Relaxed structures from a DFT study of an adlayer of BH on Mo(321)

They can include metastable forms and reference structures, such as a clean host or a free molecule. Learned potentials proposed many of the starting structures, and made any amorphous part.

A slab (B18H18Mo66), relaxed in rev-vdW-DF2 with the first 30 atoms held:
102
Lattice="9.9571 0 0 -1.9914 11.1768 0 0 0 25" pbc="T T F"
Mo 0 0 6
Mo 7.966 1.863 6
Mo 5.974 3.726 6
Mo 3.983 5.588 6
Mo 1.991 7.451 6
Mo 0 9.314 6
Mo 2.987 0.532 6.841
Mo 0.996 2.395 6.841
Mo 8.961 4.258 6.841
Mo 6.97 6.121 6.841
Mo 4.978 7.983 6.841
Mo 2.987 9.846 6.841
Mo 5.974 1.065 7.683
Mo 3.983 2.927 7.683
Mo 1.991 4.79 7.683
Mo 0 6.653 7.683
Mo 7.966 8.516 7.683
Mo 5.974 10.379 7.683
Mo 8.961 1.597 8.525
Mo 6.97 3.46 8.525
Mo 4.978 5.322 8.525
Mo 2.987 7.185 8.525
Mo 0.996 9.048 8.525
Mo -0.996 10.911 8.525
Mo 3.983 0.266 9.366
Mo 1.991 2.129 9.366
Mo 0 3.992 9.366
Mo 7.966 5.854 9.366
Mo 5.974 7.717 9.366
Mo 3.983 9.58 9.366
Mo 6.964 0.772 10.192
Mo 4.975 2.676 10.199
Mo 3.011 4.525 10.196
Mo 0.99 6.408 10.189
Mo -0.978 8.248 10.215
Mo 6.965 10.105 10.21
Mo 0.026 1.302 11.016
Mo 7.999 3.202 11.015
Mo 4.027 6.933 11.031
Mo 6.004 5.039 11.076
Mo 2.01 8.783 11.1
Mo 0.017 10.636 11.053
Mo 3.014 1.874 11.893
Mo 1.071 3.733 11.868
Mo -0.981 5.577 11.902
Mo 7.03 7.434 11.872
Mo 2.977 11.133 11.929
Mo 4.983 9.318 11.957
Mo 6.012 2.296 12.625
Mo 2.07 6.035 12.622
Mo 8.02 0.491 12.737
Mo 8.031 9.785 12.728
Mo 4.129 4.244 12.862
Mo 0.126 7.911 12.894
Mo 8.981 2.825 13.448
Mo 5.051 6.659 13.513
Mo 0.956 1.187 13.565
Mo 0.888 10.423 13.659
Mo 6.977 4.555 13.884
Mo 2.909 8.346 13.88
Mo 7.864 7.258 14.323
Mo 3.809 1.691 14.391
Mo 1.982 3.711 14.352
Mo -0.246 5.279 14.365
Mo 5.754 9.143 14.391
Mo 3.898 11.123 14.417
B 7.091 2.277 14.603
B 5.363 3.262 14.643
B 3.106 6.08 14.642
B 1.338 6.906 14.626
B 7.298 10.931 14.58
B -0.768 9.076 14.713
B -0.997 10.706 15.05
B 1.015 8.605 15.107
B 5.159 4.93 15.18
B 0.125 3.208 15.318
B 6.342 6.169 15.306
B 2.168 0.644 15.388
B 2.237 9.936 15.355
H 6.885 1.397 15.504
B 8.369 3.599 15.541
H 2.77 5.224 15.529
B 4.2 7.507 15.515
H 4.88 2.596 15.635
H 0.827 6.273 15.619
H -1.387 8.41 15.629
H 6.635 10.512 15.588
B 3.964 9.246 15.694
B 7.956 5.396 15.8
H 6.665 7.354 15.826
H 2.967 1.303 16.115
H 1.014 3.066 16.177
H 4.712 4.811 16.29
H 0.719 8.429 16.269
H -0.514 11.146 16.294
H 4.208 7.066 16.637
H 8.158 3.175 16.657
H 1.979 10.148 16.73
B 3.228 10.476 16.653
H 7.882 5.525 16.998
H 3.819 9.388 17.069
H 5.453 0.196 17.404

A slab (B18H18Mo66), relaxed in rev-vdW-DF2 with the first 30 atoms held:
102
Lattice="9.9571 0 0 -1.9914 11.1768 0 0 0 25" pbc="T T F"
Mo 0 0 6
Mo 7.966 1.863 6
Mo 5.974 3.726 6
Mo 3.983 5.588 6
Mo 1.991 7.451 6
Mo 0 9.314 6
Mo 2.987 0.532 6.841
Mo 0.996 2.395 6.841
Mo 8.961 4.258 6.841
Mo 6.97 6.121 6.841
Mo 4.978 7.983 6.841
Mo 2.987 9.846 6.841
Mo 5.974 1.065 7.683
Mo 3.983 2.927 7.683
Mo 1.991 4.79 7.683
Mo 0 6.653 7.683
Mo 7.966 8.516 7.683
Mo 5.974 10.379 7.683
Mo 8.961 1.597 8.525
Mo 6.97 3.46 8.525
Mo 4.978 5.322 8.525
Mo 2.987 7.185 8.525
Mo 0.996 9.048 8.525
Mo -0.996 10.911 8.525
Mo 3.983 0.266 9.366
Mo 1.991 2.129 9.366
Mo 0 3.992 9.366
Mo 7.966 5.854 9.366
Mo 5.974 7.717 9.366
Mo 3.983 9.58 9.366
Mo 6.972 0.803 10.241
Mo 4.974 2.663 10.223
Mo 2.987 4.496 10.178
Mo 0.983 6.402 10.168
Mo -0.972 8.252 10.209
Mo 6.979 10.125 10.226
Mo 5.986 5.027 11.033
Mo 3.996 6.935 10.973
Mo 0.021 1.327 11.064
Mo 7.96 3.177 11.057
Mo 2.009 8.768 11.088
Mo 0.023 10.64 11.079
Mo 3.031 1.861 11.917
Mo 1.013 3.673 11.876
Mo -0.981 5.561 11.874
Mo 7.046 7.455 11.852
Mo 4.998 9.327 11.916
Mo 2.998 11.151 11.887
Mo 2.046 6.025 12.572
Mo 8.146 0.399 12.848
Mo 4.015 4.248 12.791
Mo 8.104 9.706 12.757
Mo 6.052 2.325 12.872
Mo 0.179 7.862 12.891
Mo 4.916 6.72 13.348
Mo 0.917 1.109 13.638
Mo 8.765 2.987 13.616
Mo 6.78 4.885 13.624
Mo 0.975 10.346 13.666
Mo 2.955 8.329 13.959
Mo -0.144 5.263 14.26
Mo 7.885 7.161 14.331
Mo 3.855 10.95 14.272
Mo 3.794 1.68 14.392
Mo 1.89 3.61 14.351
Mo 5.804 9.007 14.378
B 3.108 5.858 14.548
B 5.194 3.479 14.639
B 1.448 6.84 14.633
B 7.277 1.474 14.677
B 7.372 10.753 14.715
B -0.656 8.916 14.756
B 6.923 3.143 15.05
B 4.932 5.18 15.028
B -0.87 10.542 15.034
B 9.059 1.28 15.123
B 1.088 8.51 15.143
B 0.231 2.602 15.249
B 5.971 6.699 15.297
B 2.229 0.532 15.389
B 8.123 4.427 15.388
H 2.722 5.036 15.474
B 2.285 9.847 15.546
H 6.701 0.772 15.607
H 4.612 2.814 15.611
H 0.879 6.216 15.593
B 4.431 7.549 15.612
H 6.815 10.051 15.65
H -1.348 8.289 15.654
B 4.019 9.292 15.798
H 2.989 1.221 16.125
H 6.96 6.787 16.073
H 6.68 2.887 16.208
H 0.956 3.056 16.161
H 4.73 4.976 16.198
H 8.898 1.155 16.325
H 0.673 8.335 16.266
H -0.451 11.001 16.282
H 8.281 4.563 16.577
H 1.927 10.172 16.649
H 4.077 7.064 16.654
H 4.168 9.398 16.992

A slab (B18H18Mo66), relaxed in rev-vdW-DF2 with the first 30 atoms held:
102
Lattice="9.9571 0 0 -1.9914 11.1768 0 0 0 25" pbc="T T F"
Mo 0 0 6
Mo 7.966 1.863 6
Mo 5.974 3.726 6
Mo 3.983 5.588 6
Mo 1.991 7.451 6
Mo 0 9.314 6
Mo 2.987 0.532 6.841
Mo 0.996 2.395 6.841
Mo 8.961 4.258 6.841
Mo 6.97 6.121 6.841
Mo 4.978 7.983 6.841
Mo 2.987 9.846 6.841
Mo 5.974 1.065 7.683
Mo 3.983 2.927 7.683
Mo 1.991 4.79 7.683
Mo 0 6.653 7.683
Mo 7.966 8.516 7.683
Mo 5.974 10.379 7.683
Mo 8.961 1.597 8.525
Mo 6.97 3.46 8.525
Mo 4.978 5.322 8.525
Mo 2.987 7.185 8.525
Mo 0.996 9.048 8.525
Mo -0.996 10.911 8.525
Mo 3.983 0.266 9.366
Mo 1.991 2.129 9.366
Mo 0 3.992 9.366
Mo 7.966 5.854 9.366
Mo 5.974 7.717 9.366
Mo 3.983 9.58 9.366
Mo 6.955 0.804 10.179
Mo 4.995 2.677 10.242
Mo 3.007 4.506 10.194
Mo 0.983 6.405 10.178
Mo -0.982 8.264 10.224
Mo 6.971 10.096 10.195
Mo 0.034 1.342 11.004
Mo 4.015 6.922 11.003
Mo 7.994 3.177 11.097
Mo 5.999 5.026 11.079
Mo 1.999 8.776 11.1
Mo 0.01 10.635 11.051
Mo 8.959 5.564 11.85
Mo 3.066 1.878 11.895
Mo 1.027 3.727 11.909
Mo 7.047 7.457 11.886
Mo 4.962 9.286 11.921
Mo 2.972 11.152 11.879
Mo 8.019 0.399 12.58
Mo 2.045 6.037 12.566
Mo 8.031 9.833 12.798
Mo 6.12 2.285 12.877
Mo 4.08 4.253 12.862
Mo 0.14 7.928 12.902
Mo 4.959 6.697 13.443
Mo 0.958 1.179 13.464
Mo 6.944 4.799 13.725
Mo 0.948 10.423 13.65
Mo 8.917 2.77 13.781
Mo 2.934 8.274 13.93
Mo -0.148 5.346 14.241
Mo 1.888 3.597 14.346
Mo 7.883 7.243 14.349
Mo 3.836 10.957 14.347
Mo 3.835 1.727 14.398
Mo 5.811 9.084 14.364
B 9.097 0.126 14.567
B 7.498 1.281 14.577
B 3.034 5.843 14.555
B 1.38 6.898 14.629
B 5.33 3.417 14.69
B -0.788 9.083 14.729
B -1.029 10.734 14.95
B 7.076 2.942 15.123
B 5.076 5.095 15.075
B 1 8.588 15.129
B 2.119 0.708 15.323
B 5.996 6.691 15.342
B 2.213 9.854 15.387
H 6.873 0.706 15.548
B 8.346 4.207 15.548
H 2.74 5.091 15.533
H 4.671 2.8 15.643
B 0.045 3.622 15.596
H 0.817 6.26 15.593
H 6.76 10.594 15.569
B 4.46 7.586 15.654
H -1.417 8.445 15.664
B 4.031 9.244 15.73
H 2.933 1.271 16.113
H 6.975 6.773 16.12
H 1.356 0.027 16.193
H 6.693 2.69 16.241
H 4.768 4.962 16.232
H 0.675 8.398 16.282
H 0.588 3.177 16.587
B 3.226 10.525 16.596
H 8.017 4.43 16.689
H 4.116 7.059 16.686
H 1.999 10.092 16.727
H 3.894 9.467 17.058
H 5.366 0.216 17.401

A slab (B24H24Mo66), relaxed in rev-vdW-DF2 with the first 30 atoms held:
114
Lattice="9.9571 0 0 -1.9914 11.1768 0 0 0 25" pbc="T T F"
Mo 0 0 6
Mo 7.966 1.863 6
Mo 5.974 3.726 6
Mo 3.983 5.588 6
Mo 1.991 7.451 6
Mo 0 9.314 6
Mo 2.987 0.532 6.841
Mo 0.996 2.395 6.841
Mo 8.961 4.258 6.841
Mo 6.97 6.121 6.841
Mo 4.978 7.983 6.841
Mo 2.987 9.846 6.841
Mo 5.974 1.065 7.683
Mo 3.983 2.927 7.683
Mo 1.991 4.79 7.683
Mo 0 6.653 7.683
Mo 7.966 8.516 7.683
Mo 5.974 10.379 7.683
Mo 8.961 1.597 8.525
Mo 6.97 3.46 8.525
Mo 4.978 5.322 8.525
Mo 2.987 7.185 8.525
Mo 0.996 9.048 8.525
Mo -0.996 10.911 8.525
Mo 3.983 0.266 9.366
Mo 1.991 2.129 9.366
Mo 0 3.992 9.366
Mo 7.966 5.854 9.366
Mo 5.974 7.717 9.366
Mo 3.983 9.58 9.366
Mo 2.973 4.534 10.124
Mo 6.959 0.788 10.235
Mo 4.989 2.628 10.165
Mo 1.012 6.418 10.209
Mo -0.985 8.273 10.236
Mo 6.964 10.134 10.242
Mo 6.001 5.077 10.948
Mo 7.979 3.155 11.034
Mo -0.027 1.306 11.07
Mo 4.023 6.93 11.054
Mo 2.024 8.79 11.102
Mo 0.015 10.617 11.09
Mo 2.952 1.823 11.812
Mo 0.98 3.696 11.841
Mo -0.931 5.611 11.853
Mo 6.994 7.503 11.905
Mo 4.994 9.303 11.938
Mo 5.002 0.009 11.961
Mo 4.042 4.126 12.502
Mo 2.201 5.943 12.71
Mo 6.056 2.404 12.779
Mo 8.035 0.467 12.886
Mo 0.244 7.807 12.883
Mo 8.125 9.688 12.876
Mo 6.935 4.902 13.332
Mo 0.836 1.139 13.634
Mo 8.805 3.055 13.676
Mo 5.004 6.556 13.686
Mo 3.025 8.514 13.738
Mo 0.949 10.387 13.715
Mo 3.78 1.816 14.341
Mo 1.841 3.529 14.354
B 5.116 3.898 14.429
Mo -0.067 5.302 14.356
Mo 5.743 9.14 14.422
Mo 7.809 7.093 14.518
Mo 5.644 0.074 14.591
B 3.624 4.96 14.574
B 1.516 6.915 14.649
B 7.241 1.7 14.652
B -0.656 8.845 14.653
B 7.26 10.809 14.65
B 3.186 6.64 14.923
B 6.834 3.402 15.013
B -0.971 10.502 15.027
B 8.967 1.307 15.084
B 1.055 8.527 15.057
B 2.221 0.573 15.256
B 8.008 4.688 15.312
B 0.231 2.594 15.435
H 4.688 3.112 15.377
H 2.901 4.464 15.539
B 2.213 9.779 15.491
H 0.938 6.219 15.611
H 6.687 10.148 15.627
H 6.783 1.028 15.659
B 5.819 7.266 15.667
H -1.233 8.228 15.657
B 3.898 9.321 15.753
B 4.519 6.189 16.008
H 6.977 6.898 16.149
H 8.737 1.012 16.238
H 6.549 3.163 16.167
H 0.81 8.272 16.223
H -1.249 10.295 16.194
B 8.806 5.78 16.254
H 3.329 6.716 16.268
B 2.741 1.78 16.387
B 4.554 1.312 16.507
H 2.012 0.692 16.558
B 1.517 3.038 16.574
H 7.886 4.855 16.604
B 5.223 8.554 16.584
H 1.808 10.119 16.736
B 2.973 10.752 16.729
H 0.3 2.47 16.769
H 4.619 5.33 16.844
H 3.9 8.535 16.816
H 5.285 2.081 17.08
H -0.802 6.157 17.332
H 3.504 1.427 17.395
H 1.502 3.906 17.406
H 5.706 8.947 17.611
H 3.439 10.508 17.808

A slab (B24H24Mo66), relaxed in rev-vdW-DF2 with the first 30 atoms held:
114
Lattice="9.9571 0 0 -1.9914 11.1768 0 0 0 25" pbc="T T F"
Mo 0 0 6
Mo 7.966 1.863 6
Mo 5.974 3.726 6
Mo 3.983 5.588 6
Mo 1.991 7.451 6
Mo 0 9.314 6
Mo 2.987 0.532 6.841
Mo 0.996 2.395 6.841
Mo 8.961 4.258 6.841
Mo 6.97 6.121 6.841
Mo 4.978 7.983 6.841
Mo 2.987 9.846 6.841
Mo 5.974 1.065 7.683
Mo 3.983 2.927 7.683
Mo 1.991 4.79 7.683
Mo 0 6.653 7.683
Mo 7.966 8.516 7.683
Mo 5.974 10.379 7.683
Mo 8.961 1.597 8.525
Mo 6.97 3.46 8.525
Mo 4.978 5.322 8.525
Mo 2.987 7.185 8.525
Mo 0.996 9.048 8.525
Mo -0.996 10.911 8.525
Mo 3.983 0.266 9.366
Mo 1.991 2.129 9.366
Mo 0 3.992 9.366
Mo 7.966 5.854 9.366
Mo 5.974 7.717 9.366
Mo 3.983 9.58 9.366
Mo 2.98 4.525 10.107
Mo 6.955 0.791 10.243
Mo 4.985 2.631 10.183
Mo 1.015 6.415 10.207
Mo -0.985 8.277 10.235
Mo 6.962 10.131 10.241
Mo 7.97 3.153 11.038
Mo 5.999 5.077 10.952
Mo -0.027 1.306 11.066
Mo 4.028 6.929 11.056
Mo 2.029 8.8 11.104
Mo 0.015 10.613 11.096
Mo 2.956 1.835 11.807
Mo 0.978 3.69 11.825
Mo -0.93 5.62 11.837
Mo 6.996 7.507 11.907
Mo 4.993 9.298 11.941
Mo 5.008 0 11.955
Mo 4.023 4.161 12.544
Mo 2.15 5.971 12.623
Mo 6.032 2.415 12.837
Mo 8.037 0.462 12.874
Mo 0.249 7.809 12.884
Mo 8.131 9.686 12.879
Mo 6.971 4.918 13.332
Mo 0.823 1.137 13.639
Mo 8.79 3.045 13.666
Mo 5.004 6.536 13.729
Mo 0.96 10.388 13.733
Mo 3.031 8.471 13.756
Mo 3.769 1.767 14.292
Mo 1.852 3.512 14.323
Mo -0.043 5.292 14.328
B 5.21 3.988 14.432
Mo 5.747 9.166 14.427
Mo 7.842 7.099 14.525
Mo 5.653 0.071 14.577
B 7.257 1.687 14.654
B 3.702 4.823 14.695
B 1.585 6.874 14.66
B -0.627 8.848 14.658
B 7.27 10.819 14.652
B 6.828 3.383 15.007
B 3.251 6.571 14.996
B -0.963 10.5 15.041
B 8.98 1.319 15.094
B 1.081 8.504 15.069
B 2.213 0.577 15.261
B 8.024 4.686 15.301
B 0.234 2.615 15.427
B 2.23 9.772 15.496
H 4.66 4.13 15.572
H 2.812 4.466 15.589
H 0.955 6.193 15.6
B 5.908 7.338 15.638
H 6.686 10.181 15.631
H 6.785 1.028 15.658
H -1.198 8.229 15.661
B 3.917 9.349 15.74
H 6.566 3.167 16.169
B 8.827 5.783 16.236
B 4.604 6.475 16.223
H 7.043 6.956 16.17
H 0.841 8.25 16.237
H -1.246 10.296 16.207
H 8.745 1.038 16.251
B 2.759 1.802 16.354
H 3.342 6.773 16.357
B 4.547 1.346 16.458
H 2.007 0.726 16.554
B 1.538 3.064 16.552
H 7.914 4.848 16.592
B 5.173 8.493 16.612
H 1.829 10.133 16.739
B 2.989 10.783 16.718
H 0.314 2.501 16.757
H 3.876 8.565 16.827
H 5.268 2.153 16.987
H 4.771 5.574 17.004
H -0.765 6.144 17.315
H 3.521 1.428 17.366
H 1.527 3.91 17.408
H 5.671 8.874 17.636
H 3.47 10.555 17.795

A slab (B24H24Mo66), relaxed in rev-vdW-DF2 with the first 30 atoms held:
114
Lattice="9.9571 0 0 -1.9914 11.1768 0 0 0 25" pbc="T T F"
Mo 0 0 6
Mo 7.966 1.863 6
Mo 5.974 3.726 6
Mo 3.983 5.588 6
Mo 1.991 7.451 6
Mo 0 9.314 6
Mo 2.987 0.532 6.841
Mo 0.996 2.395 6.841
Mo 8.961 4.258 6.841
Mo 6.97 6.121 6.841
Mo 4.978 7.983 6.841
Mo 2.987 9.846 6.841
Mo 5.974 1.065 7.683
Mo 3.983 2.927 7.683
Mo 1.991 4.79 7.683
Mo 0 6.653 7.683
Mo 7.966 8.516 7.683
Mo 5.974 10.379 7.683
Mo 8.961 1.597 8.525
Mo 6.97 3.46 8.525
Mo 4.978 5.322 8.525
Mo 2.987 7.185 8.525
Mo 0.996 9.048 8.525
Mo -0.996 10.911 8.525
Mo 3.983 0.266 9.366
Mo 1.991 2.129 9.366
Mo 0 3.992 9.366
Mo 7.966 5.854 9.366
Mo 5.974 7.717 9.366
Mo 3.983 9.58 9.366
Mo 4.978 2.659 10.146
Mo 6.966 0.794 10.184
Mo 2.963 4.547 10.187
Mo 0.998 6.394 10.209
Mo -1.014 8.255 10.211
Mo 6.968 10.089 10.218
Mo 0.026 1.314 10.986
Mo 8.001 3.2 11.022
Mo 6.003 5.09 11.031
Mo 0.034 10.606 11.037
Mo 3.998 6.931 11.074
Mo 2.025 8.796 11.085
Mo 3.033 1.836 11.829
Mo 4.998 -0.001 11.941
Mo 1.03 3.764 11.927
Mo -0.96 5.561 11.9
Mo 5.031 9.3 11.916
Mo 6.987 7.424 11.994
Mo 6.011 2.401 12.621
Mo 4.015 4.176 12.612
Mo 7.986 0.522 12.658
Mo 0.037 7.907 12.654
Mo 2.083 6.072 12.894
Mo 8.074 9.791 12.889
Mo 1.081 1.103 13.351
Mo 9.037 2.758 13.585
Mo 7.058 4.675 13.601
Mo 4.932 6.537 13.739
Mo 3.011 8.566 13.652
Mo 0.977 10.399 13.876
Mo 3.897 1.914 14.408
Mo 5.892 0.172 14.524
B 9.302 0.179 14.499
B 7.131 2.142 14.528
Mo -0.09 5.523 14.476
Mo 5.833 9.362 14.467
B 5.046 4.259 14.575
B 3.362 5.111 14.566
Mo 7.714 7.271 14.631
B 1.056 7.809 14.584
B -0.598 8.898 14.58
Mo 1.738 3.496 14.656
B -0.982 10.619 15.036
B 3.21 6.787 15.075
B 1.989 1.122 15.378
B 0.234 1.74 15.401
H 0.769 6.876 15.447
H 6.587 10.845 15.426
H 6.93 1.323 15.503
H 4.887 3.348 15.452
B 7.92 3.442 15.463
B 6.096 5.606 15.512
H 2.948 4.562 15.639
B 5.67 7.325 15.588
H -1.066 8.37 15.645
B -0.273 3.449 15.665
B 7.834 5.227 15.666
B 1.821 9.026 15.692
B 3.539 9.465 15.654
B 2.245 10.664 15.751
H 2.906 6.761 16.237
H -1.266 10.461 16.195
B 4.581 1.06 16.46
H -0.138 1.393 16.5
B 3.02 1.983 16.468
H 7.423 3.049 16.5
B 0.477 4.72 16.549
B 6.258 8.559 16.533
B 4.964 9.908 16.497
H 5.788 5.234 16.628
B -0.86 5.961 16.596
H 2.138 1.005 16.693
H 1.435 8.551 16.735
H 5.445 7.519 16.872
H 3.937 9.155 16.887
H -0.264 3.724 17.005
H 8.084 5.231 17.005
H 1.998 11.155 16.967
H 5.383 1.375 17.294
H 1.412 4.852 17.287
H -0.803 6.901 17.337
H 2.8 2.726 17.383
H 5.11 10.695 17.389
H 7.005 8.659 17.463

A slab (B24H24Mo66), relaxed in rev-vdW-DF2 with the first 30 atoms held:
114
Lattice="9.9571 0 0 -1.9914 11.1768 0 0 0 25" pbc="T T F"
Mo 0 0 6
Mo 7.966 1.863 6
Mo 5.974 3.726 6
Mo 3.983 5.588 6
Mo 1.991 7.451 6
Mo 0 9.314 6
Mo 2.987 0.532 6.841
Mo 0.996 2.395 6.841
Mo 8.961 4.258 6.841
Mo 6.97 6.121 6.841
Mo 4.978 7.983 6.841
Mo 2.987 9.846 6.841
Mo 5.974 1.065 7.683
Mo 3.983 2.927 7.683
Mo 1.991 4.79 7.683
Mo 0 6.653 7.683
Mo 7.966 8.516 7.683
Mo 5.974 10.379 7.683
Mo 8.961 1.597 8.525
Mo 6.97 3.46 8.525
Mo 4.978 5.322 8.525
Mo 2.987 7.185 8.525
Mo 0.996 9.048 8.525
Mo -0.996 10.911 8.525
Mo 3.983 0.266 9.366
Mo 1.991 2.129 9.366
Mo 0 3.992 9.366
Mo 7.966 5.854 9.366
Mo 5.974 7.717 9.366
Mo 3.983 9.58 9.366
Mo 4.979 2.658 10.141
Mo 6.963 0.792 10.178
Mo 2.965 4.542 10.177
Mo 0.995 6.394 10.209
Mo -1.004 8.255 10.242
Mo 6.968 10.085 10.214
Mo 0.016 1.316 10.974
Mo 7.995 3.204 11.024
Mo 6.007 5.095 11.032
Mo 0.029 10.607 11.035
Mo 4.004 6.928 11.072
Mo 2.02 8.787 11.098
Mo 3.032 1.837 11.827
Mo 4.991 0 11.938
Mo 1.019 3.751 11.919
Mo -0.952 5.567 11.91
Mo 5.016 9.301 11.92
Mo 6.998 7.428 11.997
Mo 7.964 0.52 12.645
Mo 6.018 2.396 12.617
Mo 4.042 4.157 12.598
Mo 0.072 7.908 12.726
Mo 2.112 5.996 12.871
Mo 8.045 9.816 12.876
Mo 1.06 1.116 13.326
Mo 9.013 2.751 13.595
Mo 7.042 4.694 13.612
Mo 2.998 8.573 13.64
Mo 4.912 6.576 13.749
Mo 0.949 10.449 13.836
Mo 3.907 1.931 14.411
Mo 5.861 0.153 14.542
B 9.265 0.242 14.491
B 7.103 2.131 14.545
B 3.384 5.066 14.547
Mo -0.107 5.492 14.487
Mo 5.833 9.366 14.456
B 5.045 4.303 14.593
Mo 7.766 7.292 14.591
B 1.343 7.388 14.566
B -0.655 9.002 14.568
Mo 1.727 3.469 14.652
B 3.021 6.722 14.985
B -0.998 10.675 15.048
B 1.984 1.108 15.362
B 0.209 1.72 15.392
H 6.575 10.86 15.411
H 6.911 1.305 15.516
H 4.9 3.369 15.456
B 7.903 3.446 15.461
B 6.089 5.652 15.522
H 0.671 6.819 15.509
H 2.95 4.521 15.617
B 5.735 7.375 15.584
H -0.981 8.367 15.621
B 1.736 9.005 15.586
B -0.288 3.426 15.669
B 7.826 5.239 15.666
B 3.45 9.452 15.658
B 2.179 10.64 15.735
H 2.888 6.656 16.185
H -1.294 10.489 16.2
B 4.539 1.035 16.461
H -0.141 1.399 16.505
B 3 1.988 16.457
H 7.405 3.064 16.503
B 6.232 8.636 16.546
B 4.891 9.925 16.467
B 0.463 4.678 16.566
H 5.783 5.272 16.637
B -0.849 5.936 16.612
H 1.251 8.51 16.576
H 2.122 1.013 16.68
H 5.502 7.553 16.879
H 3.897 9.114 16.856
H 1.929 11.128 16.947
H -0.282 3.689 17.016
H 8.065 5.236 17.004
H 5.326 1.319 17.32
H 1.422 4.802 17.274
H -0.792 6.886 17.342
H 2.781 2.724 17.377
H 7.006 8.777 17.449
H 5.011 10.693 17.38

A slab (B25H25Mo66), relaxed in rev-vdW-DF2 with the first 30 atoms held:
116
Lattice="9.9571 0 0 -1.9914 11.1768 0 0 0 25" pbc="T T F"
Mo 0 0 6
Mo 7.966 1.863 6
Mo 5.974 3.726 6
Mo 3.983 5.588 6
Mo 1.991 7.451 6
Mo 0 9.314 6
Mo 2.987 0.532 6.841
Mo 0.996 2.395 6.841
Mo 8.961 4.258 6.841
Mo 6.97 6.121 6.841
Mo 4.978 7.983 6.841
Mo 2.987 9.846 6.841
Mo 5.974 1.065 7.683
Mo 3.983 2.927 7.683
Mo 1.991 4.79 7.683
Mo 0 6.653 7.683
Mo 7.966 8.516 7.683
Mo 5.974 10.379 7.683
Mo 8.961 1.597 8.525
Mo 6.97 3.46 8.525
Mo 4.978 5.322 8.525
Mo 2.987 7.185 8.525
Mo 0.996 9.048 8.525
Mo -0.996 10.911 8.525
Mo 3.983 0.266 9.366
Mo 1.991 2.129 9.366
Mo 0 3.992 9.366
Mo 7.966 5.854 9.366
Mo 5.974 7.717 9.366
Mo 3.983 9.58 9.366
Mo 2.976 4.536 10.132
Mo 6.955 0.788 10.239
Mo 4.987 2.631 10.163
Mo 1.013 6.417 10.203
Mo -0.98 8.267 10.234
Mo 6.96 10.129 10.232
Mo 7.978 3.157 11.028
Mo 6.001 5.074 10.955
Mo -0.03 1.305 11.07
Mo 4.02 6.929 11.053
Mo 2.027 8.79 11.097
Mo 0.013 10.619 11.082
Mo 2.95 1.83 11.808
Mo 0.979 3.702 11.836
Mo -0.93 5.601 11.875
Mo 7.002 7.495 11.876
Mo 4.999 0.009 11.957
Mo 5.005 9.3 11.954
Mo 4.048 4.133 12.514
Mo 2.213 5.942 12.736
Mo 6.062 2.403 12.784
Mo 8.035 0.445 12.883
Mo 0.239 7.808 12.864
Mo 8.113 9.69 12.868
Mo 6.93 4.914 13.342
Mo 0.827 1.145 13.629
Mo 8.803 3.049 13.679
Mo 5.04 6.596 13.691
Mo 3.024 8.524 13.728
Mo 0.941 10.394 13.702
Mo 3.773 1.811 14.335
Mo 1.832 3.533 14.344
B 5.106 3.871 14.435
Mo -0.096 5.318 14.363
Mo 7.823 7.135 14.541
Mo 5.744 9.117 14.458
Mo 5.635 0.075 14.586
B 7.239 1.676 14.647
B 3.644 4.959 14.611
B 1.501 6.929 14.634
B -0.644 8.864 14.613
B 7.257 10.801 14.658
B 3.176 6.641 14.888
B 6.816 3.374 14.985
B 1.046 8.536 15.043
B -0.97 10.509 15.022
B 8.962 1.3 15.081
B 2.212 0.579 15.251
B 8.007 4.617 15.281
B 0.209 2.631 15.441
H 4.671 3.085 15.382
H 2.878 4.437 15.54
B 2.189 9.794 15.48
H 0.971 6.249 15.594
H -1.243 8.299 15.626
H 6.705 10.138 15.646
H 6.788 1.005 15.659
B 3.857 9.31 15.743
B 4.454 6.083 15.931
B 5.879 7.197 15.895
H 6.541 3.12 16.14
H 8.742 1.012 16.239
H 3.329 6.732 16.227
H 0.79 8.294 16.209
H -1.235 10.286 16.19
B 8.62 5.79 16.342
B 2.724 1.791 16.376
B 4.538 1.316 16.505
H 1.99 0.709 16.551
B 1.51 3.059 16.567
H 7.847 4.744 16.598
B 5.183 8.638 16.59
B 7.48 7.083 16.723
H 1.776 10.132 16.724
B 2.944 10.757 16.724
H 0.279 2.503 16.77
H 3.857 8.521 16.8
H 4.51 5.309 16.852
H 5.273 2.081 17.08
H 6.363 6.588 17.099
H -0.465 5.724 17.172
H 3.486 1.441 17.388
H 1.509 3.915 17.412
H 7.799 7.899 17.549
H 5.591 9.073 17.631
H 3.408 10.506 17.802
